Relaxed structures: Pm-3m MgAu(110) on Pm-3m TiRe(110)

1 cell of MgAu(110) on 1 of TiRe(110), with [001] along [001]; the film is strained by −4.8% and −4.8% in the plane and +4.1% along its normal. The learned potential PET-MAD placed the film on the substrate, for up to three pairs of terminations. DFT then relaxed up to 6 Å on each side of the interface, with the rest of the substrate held and the rest of the film rigid, and the same atoms of each slab alone.

The interface (5 Au, 5 Mg, 6 Re and 6 Ti atoms), relaxed in r2SCAN+rVV10:
22
Lattice="3.0969 0 0 0 4.3797 0 0 0 36" pbc="T T F"
Ti 0.002 2.188 6.536
Re 1.549 4.374 6.615
Re 1.55 2.188 8.671
Ti 0.002 4.378 8.732
Ti 3.096 2.19 10.881
Re 1.549 4.379 10.891
Ti 3.095 0.001 13.067
Re 1.547 2.191 13.067
Re 1.546 0.003 15.261
Ti 3.094 2.193 15.271
Ti 3.093 0.005 17.393
Re 1.545 2.195 17.457
Au 1.544 0.01 19.714
Mg 3.093 2.2 19.823
Au 1.544 2.209 22.131
Mg 3.093 0.019 22.155
Au 1.544 0.021 24.541
Mg 3.093 2.211 24.541
Mg 3.091 0.028 26.872
Au 1.541 2.217 27.01
Au 1.543 0.03 29.171
Mg 3.091 2.221 29.513

The slab of Pm-3m TiRe(110) alone (6 Re and 6 Ti atoms), relaxed in r2SCAN+rVV10:
12
Lattice="3.0969 0 0 0 4.3797 0 0 0 24" pbc="T T F"
Ti 0.002 2.188 6.563
Re 1.549 4.374 6.642
Re 1.55 2.188 8.697
Ti 0.002 4.378 8.759
Ti 3.096 2.19 10.908
Re 1.549 4.379 10.917
Ti 3.096 0 13.096
Re 1.548 2.19 13.096
Re 1.548 0 15.293
Ti 0 2.191 15.285
Ti 0.001 4.379 17.413
Re 1.549 2.191 17.454

The strained slab of Pm-3m MgAu(110) alone (5 Au and 5 Mg atoms), relaxed in r2SCAN+rVV10:
10
Lattice="3.0969 0 0 0 4.3797 0 0 0 23.04" pbc="T T F"
Mg 3.094 2.249 6.612
Au 1.545 0.058 6.892
Au 1.545 2.246 9.09
Mg 3.094 0.056 9.182
Au 1.546 0.051 11.524
Mg 3.095 2.241 11.524
Mg 3.093 0.059 13.856
Au 1.543 2.248 13.994
Au 1.545 0.061 16.155
Mg 3.093 2.252 16.497
